Relaxed structures from a DFT study of gaseous HfCl3(OH); name: trichloro(hydroxo)hafnium

They can include metastable forms and fragments. An ion may have rearranged or come apart. Learned potentials proposed many of the starting structures.

The cation of HfCl3(OH) (3 Cl, 1 H, 1 Hf and 1 O atoms, charge +1, doublet), relaxed in ωB97X-D3(BJ):
6
pbc="F F F"
Hf -0.156 -0.175 -0.247
Cl -0.288 -1.763 -1.882
Cl -1.25 1.932 -0.687
Cl -2.117 0.152 1.122
O 1.47 -0.067 0.644
H 2.34 -0.079 1.05

The anion of HfCl3(OH) (3 Cl, 1 H, 1 Hf and 1 O atoms, charge -1, doublet), relaxed in ωB97X-D3(BJ):
6
pbc="F F F"
Hf -0.344 0.006 -0.199
Cl -1.042 -1.376 -2.1
Cl 1.267 1.262 -1.551
Cl -2.452 -0.151 1
O 0.812 0.07 1.405
H 1.76 0.188 1.444
